Relaxed structures from a DFT study of Ga on Zn's site next to Mg on Zn's site in ZnO (P63mc)

They can include metastable forms, forms that only their symmetry keeps from distorting, and reference structures, such as a clean host or a free molecule. Many lattices were held, and may come from another functional. Learned potentials proposed many of the starting structures, and made any amorphous part.

A supercell with the defect (1 Ga, 1 Mg, 70 O and 68 Zn atoms, charge +1), relaxed in r2SCAN:
140
Lattice="0 11.2078 -5.2115 8.0885 -8.4059 -5.2115 -8.0885 -8.4059 -5.2115" pbc="T T T"
O 0.005 -9.335 -13.667
O 0.016 -3.751 -13.66
Zn -0.016 -7.486 -13.028
Zn -1.618 -4.662 -13.03
Mg 1.618 -4.664 -13.037
Zn -3.228 -1.872 -13.037
Zn 0 -1.873 -13.029
Zn 3.237 -1.875 -13.031
O 0.012 -13.089 -11.059
O -1.61 -10.272 -11.052
O 1.618 -10.273 -11.056
O 0.013 -7.464 -11.069
O 3.222 -7.464 -11.068
O -1.613 -4.665 -11.054
O 1.618 -4.682 -11.087
O -3.238 -1.853 -11.056
O 0.003 -1.875 -11.053
O 3.233 -1.875 -11.054
O -1.632 0.927 -11.054
O 1.618 0.929 -11.051
O 4.868 0.927 -11.054
O -3.229 -7.471 -11.046
O -4.935 0.979 -11.022
Zn -0.028 -14.93 -10.415
Zn -1.61 -12.142 -10.432
Zn 1.618 -12.136 -10.421
Zn 0.005 -9.335 -10.422
Zn -1.611 -6.532 -10.426
Zn 1.618 -6.528 -10.402
Zn -3.23 -3.73 -10.43
Zn 0.012 -3.742 -10.418
Zn 3.223 -3.742 -10.418
Zn -4.852 -0.961 -10.424
Zn -1.607 -0.942 -10.418
Zn 1.618 -0.938 -10.417
Zn 4.843 -0.941 -10.417
Ga -6.47 1.861 -10.431
Zn -3.212 1.878 -10.42
Zn 0 1.86 -10.424
Zn 3.236 1.86 -10.424
Zn 6.449 1.878 -10.421
O -6.471 1.88 -8.554
O -1.612 -12.147 -8.453
O -6.471 -3.734 -8.455
O -4.859 -0.929 -8.455
O -3.245 1.87 -8.451
O 6.48 1.87 -8.451
O 1.618 -12.147 -8.448
O -3.234 -9.345 -8.434
O 0.002 -9.338 -8.448
O 3.233 -9.338 -8.449
O -4.856 -6.541 -8.435
O -1.613 -6.537 -8.45
O 1.618 -6.535 -8.436
O 4.848 -6.537 -8.45
O -3.235 -3.732 -8.449
O 0.004 -3.735 -8.443
O 3.231 -3.735 -8.443
O 6.471 -3.733 -8.45
O -1.619 -0.933 -8.442
O 1.618 -0.935 -8.438
O 4.855 -0.932 -8.442
O -0.004 1.864 -8.445
O 3.239 1.864 -8.445
O -4.868 4.655 -8.449
O -1.619 4.669 -8.45
O 1.617 4.665 -8.444
O 4.855 4.669 -8.45
Zn -4.847 -10.276 -7.852
Zn -1.607 -10.282 -7.826
Zn 1.618 -10.279 -7.819
Zn 4.843 -10.28 -7.823
Zn -3.225 -7.469 -7.829
Zn 0.001 -7.474 -7.815
Zn 3.235 -7.473 -7.813
Zn -4.853 -4.662 -7.83
Zn -1.615 -4.667 -7.821
Zn 1.616 -4.667 -7.802
Zn 4.852 -4.666 -7.823
Zn -6.47 -1.876 -7.816
Zn -3.235 -1.868 -7.817
Zn 0 -1.868 -7.809
Zn 3.236 -1.868 -7.811
Zn 6.468 -1.869 -7.817
Zn -4.838 0.919 -7.814
Zn -1.618 0.934 -7.814
Zn 1.618 0.935 -7.815
Zn 4.852 0.935 -7.812
Zn -3.232 3.746 -7.819
Zn -0.001 3.733 -7.82
Zn 3.236 3.733 -7.822
Zn -1.629 6.534 -7.827
Zn 1.62 6.529 -7.83
O -6.471 -7.57 -5.803
O -3.241 -7.478 -5.846
O -0.003 -7.48 -5.837
O 3.238 -7.48 -5.837
O 6.476 -7.478 -5.847
O -4.865 -4.684 -5.847
O -1.623 -4.671 -5.84
O 1.618 -4.674 -5.825
O 4.858 -4.671 -5.841
O -3.243 -1.866 -5.84
O -0.003 -1.868 -5.828
O 3.238 -1.868 -5.828
O -1.624 0.935 -5.834
O 1.617 0.937 -5.831
O -3.24 3.74 -5.843
O -0.005 3.739 -5.84
O 3.24 3.738 -5.84
O 1.618 6.545 -5.848
O -1.615 6.553 -5.845
O 0.082 9.385 -5.811
Zn -4.828 -6.525 -5.205
Zn -1.613 -6.537 -5.218
Zn 1.617 -6.548 -5.213
Zn 4.849 -6.538 -5.218
Zn -3.243 -3.737 -5.22
Zn -0.004 -3.741 -5.211
Zn 3.24 -3.741 -5.211
Zn -4.858 -0.928 -5.211
Zn -1.624 -0.934 -5.212
Zn 1.617 -0.934 -5.218
Zn 4.86 -0.935 -5.212
Zn -3.241 1.873 -5.215
Zn -0.004 1.872 -5.213
Zn 3.24 1.871 -5.213
Zn -1.623 4.675 -5.219
Zn 1.618 4.666 -5.223
Zn 0 7.445 -5.213
O -3.242 -3.74 -3.242
O -0.003 -3.734 -3.222
O 3.238 -3.733 -3.222
O -1.619 -0.938 -3.223
O 1.618 -0.934 -3.219
O 0.003 1.865 -3.224
Zn -0.005 -1.872 -2.64
Zn -1.626 0.937 -2.617
Zn 1.617 0.938 -2.632
Zn -0.001 3.743 -2.616
